Relaxed structures: CdTe/Zn0.1875Mg0.8125S0.0625Te0.9375 on CdTe(001)

Each layer is strained to the substrate's lattice, and an alloy is one quasirandom cell.

Bulk Zn0.1875Mg0.8125S0.0625Te0.9375, strained in its (001) plane (13 Mg, 1 S, 15 Te and 3 Zn atoms), relaxed in r2SCAN+rVV10:
32
Lattice="9.232 0 0 0 9.232 0 0 0 12.1117" pbc="T T T"
Mg 4.633 4.618 0.707
Mg 9.23 4.613 0.741
Mg 4.623 9.225 0.682
Zn 9.194 9.206 0.669
Te 2.21 9.23 2.183
Te 6.994 9.221 2.185
Te 2.314 4.608 2.273
Te 6.93 4.595 2.29
Mg 6.93 2.255 3.806
Mg 2.259 6.926 3.816
Mg 6.93 6.94 3.788
Mg 2.253 2.303 3.864
Te 4.625 6.894 5.331
Te 4.639 2.369 5.382
Te 9.192 6.965 5.409
Te 9.171 2.273 5.469
Mg 4.655 9.229 6.828
Zn 9.196 9.207 6.845
Mg 4.843 4.668 7.031
Mg 9.007 4.66 7.018
Te 2.297 4.618 8.289
Te 2.235 9.225 8.252
S 6.942 4.708 8.432
Te 7.01 9.147 8.358
Mg 6.983 2.48 9.685
Zn 6.975 6.805 9.725
Mg 2.299 2.302 9.807
Mg 2.3 6.926 9.811
Te 4.673 2.319 11.249
Te 4.737 6.903 11.209
Te 9.146 6.957 11.3
Te 9.216 2.245 11.352

A superlattice of the two layers (24 Cd, 20 Mg, 1 S, 47 Te and 4 Zn atoms), relaxed in r2SCAN:
96
Lattice="9.232 0 0 0 9.232 0 0 0 37.7802" pbc="T T T"
Cd 0.008 4.611 0.847
Cd 4.606 4.609 0.802
Cd 0.006 9.229 0.865
Cd 4.607 9.229 0.855
Te 2.309 0 2.493
Te 6.919 0.001 2.478
Te 2.318 4.614 2.469
Te 6.91 4.614 2.451
Cd 2.308 2.314 4.111
Cd 6.919 2.315 4.1
Cd 2.308 6.917 4.11
Cd 6.919 6.917 4.098
Te 4.616 2.31 5.739
Te 9.226 2.311 5.733
Te 4.617 6.923 5.738
Te 9.226 6.922 5.733
Cd 4.614 0.001 7.369
Cd 9.229 0.001 7.366
Cd 4.614 4.617 7.37
Cd 9.229 4.617 7.368
Te 2.305 0.003 9.001
Te 6.921 0.002 9.001
Te 2.305 4.618 8.998
Te 6.922 4.618 8.998
Cd 2.308 2.313 10.634
Cd 6.918 2.312 10.632
Cd 2.308 6.924 10.632
Cd 6.918 6.924 10.63
Te 4.615 2.322 12.271
Te 9.228 2.315 12.26
Te 4.615 6.915 12.269
Te 9.228 6.922 12.257
Cd 4.618 0.001 13.884
Cd 9.227 0.001 13.882
Cd 4.619 4.619 13.927
Cd 9.225 4.62 13.897
Te 2.306 0 15.502
Te 6.924 0 15.514
Te 2.291 4.619 15.542
Te 6.937 4.62 15.559
Cd 2.287 2.291 17.151
Cd 6.947 2.288 17.17
Cd 2.29 6.944 17.154
Cd 6.943 6.947 17.177
Te 0.01 2.213 18.829
Te 4.608 2.311 18.765
Te 4.606 6.926 18.779
Te 0.012 7.011 18.836
Mg 4.587 0.009 20.318
Mg 0.013 4.607 20.294
Mg 4.606 4.612 20.324
Zn 0.024 9.228 20.322
Te 6.999 0.011 21.758
Te 6.942 4.609 21.841
Te 2.227 0.02 21.862
Te 2.292 4.6 21.885
Mg 6.951 6.954 23.343
Mg 6.951 2.28 23.375
Mg 2.275 6.921 23.423
Mg 2.27 2.316 23.49
Te 4.65 6.89 24.9
Te 4.666 2.363 24.965
Te 9.192 6.965 24.983
Te 9.17 2.278 25.052
Mg 4.652 9.217 26.403
Zn 9.189 9.207 26.42
Mg 4.836 4.664 26.588
Mg 9.016 4.661 26.577
Te 2.231 9.223 27.817
Te 2.296 4.618 27.854
Te 6.999 9.145 27.921
S 6.94 4.702 27.971
Mg 6.963 2.484 29.212
Zn 6.957 6.789 29.268
Mg 2.276 2.296 29.361
Mg 2.28 6.927 29.369
Te 4.726 6.889 30.74
Te 4.664 2.318 30.781
Te 9.124 6.946 30.84
Te 9.186 2.251 30.887
Mg 4.637 4.614 32.346
Mg 4.663 9.211 32.294
Zn 9.172 9.203 32.302
Mg 9.208 4.61 32.387
Te 2.226 9.206 33.736
Te 2.317 4.618 33.886
Te 6.912 4.607 33.945
Te 6.995 9.219 33.851
Mg 2.283 2.259 35.381
Mg 6.933 2.272 35.448
Mg 2.286 6.952 35.405
Mg 6.933 6.938 35.453
Te 0.014 2.296 36.989
Te 4.589 2.275 36.954
Te 0.009 6.927 36.999
Te 4.596 6.946 36.966
